Relaxed structures: Im-3m Na(111) on Fm-3m ZrB12(111)

3 cells of Na(111) on 4 of ZrB12(111), with [11-2] along [10-1]; the film is strained by +2.0% and +2.0% in the plane and −0.9% along its normal. The learned potential PET-MAD placed the film on the substrate, for up to three pairs of terminations. DFT then relaxed up to 6 Å on each side of the interface, with the rest of the substrate held and the rest of the film rigid, and the same atoms of each slab alone.

The interface (B144Na30Zr12), relaxed in r2SCAN+rVV10:
186
Lattice="10.4484 0 0 -5.2242 9.0486 0 0 0 35.84" pbc="T T F"
B 2.616 0.589 6.731
B 7.84 0.589 6.731
B 1.813 1.976 6.732
B 3.416 1.977 6.724
B 7.037 1.976 6.732
B 8.64 1.977 6.724
B 0.004 5.113 6.731
B 5.228 5.113 6.731
B -0.799 6.5 6.732
B 0.804 6.501 6.724
B 4.425 6.5 6.732
B 6.028 6.501 6.724
Zr 5.219 0.005 7.518
Zr 10.443 0.005 7.518
Zr 2.606 4.53 7.518
Zr 7.831 4.53 7.518
B -0.868 2.517 7.974
B 0.866 2.521 7.972
B 4.356 2.517 7.974
B 6.09 2.521 7.972
B -0.001 4.021 7.972
B 5.223 4.021 7.972
B -3.48 7.041 7.974
B -1.746 7.045 7.972
B 1.744 7.041 7.974
B 3.478 7.045 7.972
B -2.613 8.546 7.972
B 2.611 8.546 7.972
B 1.722 0.024 9.43
B 3.497 0.024 9.432
B 6.946 0.024 9.43
B 8.721 0.024 9.432
B 0.879 1.484 9.428
B 4.338 1.484 9.431
B 6.103 1.484 9.428
B 9.563 1.484 9.431
B 1.768 3.019 9.43
B 3.453 3.02 9.431
B 6.992 3.019 9.43
B 8.677 3.02 9.431
B -0.89 4.549 9.43
B 0.885 4.548 9.432
B 4.334 4.549 9.43
B 6.109 4.548 9.432
B -1.733 6.008 9.428
B 1.726 6.008 9.431
B 3.491 6.008 9.428
B 6.95 6.008 9.431
B -0.844 7.543 9.43
B 0.841 7.544 9.431
B 4.38 7.543 9.43
B 6.065 7.544 9.431
B 0 1.993 10.879
B 5.224 1.993 10.879
B -0.886 3.528 10.88
B 0.886 3.528 10.881
B 4.338 3.528 10.88
B 6.11 3.528 10.881
B -2.613 6.518 10.879
B 2.612 6.518 10.879
B -3.498 8.053 10.88
B -1.726 8.052 10.881
B 1.726 8.053 10.88
B 3.498 8.052 10.881
Zr 2.612 1.508 11.561
Zr 7.836 1.508 11.561
Zr 0 6.032 11.561
Zr 5.224 6.032 11.561
B 0 1.023 12.246
B 5.224 1.023 12.246
B -1.726 4.013 12.246
B 1.726 4.013 12.246
B 3.498 4.013 12.246
B 6.95 4.013 12.246
B -2.612 5.548 12.246
B 2.612 5.548 12.246
B -4.338 8.537 12.246
B -0.886 8.537 12.246
B 0.886 8.537 12.246
B 4.338 8.537 12.246
B 1.772 0 13.693
B 3.452 0 13.693
B 6.997 0 13.693
B 8.676 0 13.693
B -0.886 1.535 13.693
B 0.886 1.535 13.693
B 4.338 1.535 13.693
B 6.111 1.535 13.693
B -1.726 2.989 13.693
B 1.726 2.989 13.693
B 3.498 2.989 13.693
B 6.95 2.989 13.693
B -0.84 4.524 13.693
B 0.84 4.524 13.693
B 4.385 4.524 13.693
B 6.064 4.524 13.693
B -3.498 6.059 13.693
B -1.726 6.059 13.693
B 1.726 6.059 13.693
B 3.498 6.059 13.693
B -4.338 7.514 13.693
B -0.886 7.514 13.693
B 0.886 7.514 13.693
B 4.338 7.514 13.693
B 0.861 0.483 15.147
B 2.607 3.469 15.146
B 7.82 3.543 15.123
B 3.556 4.947 15.135
B 1.754 5.024 15.138
B -1.706 5.053 15.133
B 6.99 5.134 15.135
B 4.325 0.501 15.165
B 6.107 0.531 15.157
B 9.533 0.541 15.158
B 0.017 8.023 15.159
B 5.107 8.018 15.152
Zr 5.202 2.856 15.864
Zr -0.008 2.994 15.93
Zr -2.451 7.589 15.887
Zr 2.497 7.669 15.872
B 1.698 1.024 16.521
B 6.942 1.067 16.546
B 2.627 2.524 16.543
B 7.879 2.557 16.477
B 4.548 5.293 16.484
B 0.854 5.447 16.486
B -0.897 5.542 16.518
B 6.215 5.784 16.494
B 0.054 7.027 16.548
B 4.943 6.992 16.529
B 3.477 0.97 16.557
B 8.712 1.003 16.552
B 5.999 4.537 17.72
B 3.557 6.108 17.681
B 6.899 3.035 17.849
B 1.806 6.098 17.826
B 6.136 7.44 17.802
B -3.457 8.96 17.904
B 6.992 0.008 18.009
B 0.855 1.496 18.042
B 6.066 1.541 18.032
B -1.699 3.036 17.961
B 1.719 2.997 18.027
B 3.515 3.018 18.04
B -0.798 4.496 17.964
B 0.925 4.507 18.012
B 4.317 4.485 17.975
B -3.415 6.001 17.993
B -1.736 6.018 18.027
B -0.848 7.513 18.035
B 0.94 7.565 18.006
B 4.324 7.584 18.019
B -1.726 8.991 18.039
B -0.859 1.524 18.055
B 4.359 1.508 18.05
B 3.482 9.039 18.072
Na 2.656 1.589 20.009
Na -0.008 3.074 19.998
Na 5.483 3.442 19.999
Na 0.05 6.007 20.041
Na -2.761 7.307 20.02
Na 7.843 1.572 20.059
Na 3.016 5.346 20.062
Na 5.087 8.716 20.124
Na 0.086 9.019 20.069
Na -2.502 4.415 22.591
Na 2.328 7.672 22.676
Na 2.22 0.89 22.952
Na 5.807 1.513 23.583
Na 0.913 4.32 23.556
Na 5.762 7.096 23.642
Na 9.393 1.3 24.797
Na 4.169 4.316 24.797
Na -1.056 7.332 24.797
Na 2.428 1.301 26.015
Na 7.652 4.317 26.015
Na 2.428 7.333 26.015
Na 5.913 1.304 27.342
Na 0.689 4.32 27.342
Na 5.913 7.336 27.342
Na 9.401 1.309 28.305
Na 4.177 4.325 28.305
Na -1.047 7.342 28.305
Na 2.443 1.309 29.419
Na 7.667 4.325 29.419
Na 2.443 7.341 29.419

The strained slab of Im-3m Na(111) alone (Na30), relaxed in r2SCAN+rVV10:
30
Lattice="10.4484 0 0 -5.2242 9.0486 0 0 0 24" pbc="T T F"
Na 2.432 1.177 6.815
Na 7.654 4.212 6.816
Na 2.401 7.22 6.82
Na 5.902 1.199 8.049
Na 0.676 4.198 8.045
Na 5.888 7.222 8.035
Na 9.379 1.179 8.91
Na 4.154 4.201 8.907
Na -1.073 7.217 8.908
Na 2.413 1.179 10.268
Na 7.635 4.197 10.267
Na 2.408 7.21 10.267
Na 5.887 7.207 11.547
Na 5.892 1.177 11.55
Na 0.665 4.19 11.551
Na 9.372 1.175 12.563
Na 4.147 4.192 12.563
Na -1.077 7.208 12.563
Na 2.406 1.176 13.78
Na 7.63 4.192 13.78
Na 2.406 7.209 13.78
Na 5.892 1.179 15.108
Na 0.668 4.195 15.108
Na 5.892 7.212 15.108
Na 9.38 1.185 16.071
Na 4.156 4.201 16.071
Na -1.069 7.217 16.071
Na 2.422 1.184 17.185
Na 7.646 4.201 17.185
Na 2.422 7.217 17.185

The interface (B144Na30Zr12), relaxed in r2SCAN+rVV10:
186
Lattice="10.4484 0 0 -5.2242 9.0486 0 0 0 36" pbc="T T F"
B 0.62 1.372 6.55
B 5.844 1.372 6.55
B -1.135 4.42 6.56
B 4.089 4.42 6.56
B -1.993 5.896 6.55
B 3.232 5.896 6.55
B -3.747 8.944 6.56
B 1.477 8.944 6.56
B 1.528 2.794 6.841
B 6.753 2.794 6.841
B 3.256 2.884 6.816
B 8.48 2.884 6.816
B -1.084 7.318 6.841
B 4.141 7.318 6.841
B 0.643 7.408 6.816
B 5.868 7.408 6.816
B 4.1 1.421 6.853
B 9.324 1.421 6.853
B 0.542 4.482 6.88
B 5.766 4.482 6.88
B 1.488 5.946 6.853
B 6.712 5.946 6.853
B -2.07 9.007 6.88
B 3.154 9.007 6.88
B -0.847 3.58 8.149
B 4.378 3.58 8.149
B -3.459 8.104 8.149
B 1.766 8.104 8.149
B 0.066 1.998 8.159
B 5.291 1.998 8.159
B -2.546 6.522 8.159
B 2.679 6.522 8.159
B 0.879 3.52 8.276
B 6.103 3.52 8.276
B -1.733 8.044 8.276
B 3.491 8.044 8.276
Zr 2.563 1.488 8.995
Zr 7.787 1.488 8.995
Zr -0.049 6.012 8.995
Zr 5.175 6.012 8.995
B 0.014 1.029 9.566
B 5.238 1.029 9.566
B -1.711 4.023 9.562
B 1.744 4.021 9.607
B 3.513 4.023 9.562
B 6.968 4.021 9.607
B -2.598 5.554 9.566
B 2.626 5.554 9.566
B -4.323 8.547 9.562
B -0.868 8.545 9.607
B 0.901 8.547 9.562
B 4.356 8.545 9.607
B 1.772 0 11.03
B 3.452 0 11.03
B 6.997 0 11.03
B 8.676 0 11.03
B -0.886 1.535 11.03
B 0.886 1.535 11.03
B 4.338 1.535 11.03
B 6.111 1.535 11.03
B -1.726 2.989 11.03
B 1.726 2.989 11.03
B 3.498 2.989 11.03
B 6.95 2.989 11.03
B -0.84 4.524 11.03
B 0.84 4.524 11.03
B 4.385 4.524 11.03
B 6.064 4.524 11.03
B -3.498 6.059 11.03
B -1.726 6.059 11.03
B 1.726 6.059 11.03
B 3.498 6.059 11.03
B -4.338 7.514 11.03
B -0.886 7.514 11.03
B 0.886 7.514 11.03
B 4.338 7.514 11.03
B 0.886 0.512 12.477
B 4.338 0.512 12.477
B 6.11 0.512 12.477
B 9.562 0.512 12.477
B 2.612 3.501 12.477
B 7.836 3.501 12.477
B -1.726 5.036 12.477
B 1.726 5.036 12.477
B 3.498 5.036 12.477
B 6.95 5.036 12.477
B 0 8.025 12.477
B 5.224 8.025 12.477
Zr 0 3.016 13.163
Zr 5.224 3.016 13.163
Zr -2.612 7.54 13.163
Zr 2.612 7.54 13.163
B 1.733 0.994 13.846
B 3.509 0.99 13.844
B 8.727 0.991 13.844
B 2.62 2.521 13.844
B 7.833 2.521 13.85
B -0.886 5.519 13.849
B 0.891 5.518 13.841
B 4.341 5.519 13.845
B 6.115 5.515 13.842
B 5.224 7.05 13.848
B 6.952 0.989 13.854
B 0.003 7.048 13.851
B -0.842 1.498 15.291
B 0.842 1.493 15.302
B 4.387 1.488 15.302
B 6.067 1.487 15.319
B -1.732 3.032 15.293
B 1.73 3.029 15.292
B 3.501 3.034 15.282
B 6.947 3.03 15.301
B -0.894 4.487 15.283
B 0.884 4.487 15.276
B 4.336 4.492 15.28
B 6.109 4.492 15.288
B -3.462 6.019 15.301
B -1.779 6.015 15.308
B 1.764 6.016 15.301
B 3.449 6.022 15.296
B -4.339 7.562 15.289
B -0.887 7.553 15.301
B 0.882 7.558 15.301
B 4.339 7.563 15.302
B -3.498 9.015 15.282
B -1.724 9.013 15.29
B 1.723 9.008 15.294
B 3.496 9.022 15.299
B 2.605 0.495 16.745
B 3.476 2.014 16.745
B 8.704 1.999 16.747
B -0.01 5.025 16.733
B 5.209 5.039 16.732
B 6.072 6.548 16.749
B 7.809 0.493 16.763
B 1.732 2.007 16.758
B 6.955 2.02 16.777
B -0.897 6.532 16.767
B 0.854 6.54 16.762
B 4.331 6.535 16.753
Zr 0.029 0.014 17.231
Zr -2.598 4.498 17.241
Zr 2.611 4.492 17.215
Zr 0 8.998 17.261
B 0 3.913 17.947
B -0.814 2.517 18.024
B 0.821 2.518 18.043
B 4.422 2.595 17.975
B 6.043 2.62 18.03
B 5.203 4.014 18.028
B 3.396 7.015 18.019
B -1.841 7.052 18.026
B -2.654 8.467 18.009
B 2.62 8.459 18.035
B -3.482 7.057 18.053
B 1.768 7.069 18.058
Na 2.808 1.531 19.545
Na -0.066 5.834 19.508
Na 7.778 1.517 19.588
Na 4.946 7.737 20.101
Na 3.137 5.001 20.41
Na 6.605 4.505 20.537
Na -2.381 7.683 20.709
Na 0.111 2.602 20.862
Na 1.187 8.227 21.224
Na 4.242 2.141 22.711
Na -0.871 5.414 22.947
Na 4.338 8.477 23.072
Na 7.722 2.354 23.765
Na 2.594 5.33 23.908
Na -2.699 8.385 24.076
Na 0.799 2.341 25.063
Na 6.024 5.357 25.063
Na 0.799 8.373 25.063
Na 4.282 2.341 26.28
Na -0.942 5.358 26.28
Na 4.282 8.374 26.28
Na 7.768 2.345 27.608
Na 2.544 5.361 27.608
Na -2.68 8.377 27.608
Na 0.808 2.35 28.571
Na 6.032 5.366 28.571
Na 0.808 8.383 28.571
Na 4.298 2.35 29.685
Na -0.926 5.366 29.685
Na 4.298 8.382 29.685
